Relaxed surfaces of Si2C2H (P-3m1)

Miller indices refer to the conventional cell with roughly a = 3.1 Å, c = 12.4 Å. A slab's termination, or an adsorbate's site, needn't be the most stable one. Unless it was free, the lattice is the bulk crystal's, which may come from another functional.

A (0001) slab (4 C, 2 H and 4 Si atoms), relaxed in r2SCAN+rVV10:
10
Lattice="3.0937 0 0 -1.5468 2.6792 0 0 0 24.5147" pbc="T T F"
H 0 1.786 6.86
C 0 1.786 7.962
Si 1.547 0.893 8.548
C 1.547 0.893 10.434
Si 0 0 11.07
Si 0 0 13.445
C 0 1.786 14.081
Si 0 1.786 15.967
C 1.547 0.893 16.553
H 1.547 0.893 17.655
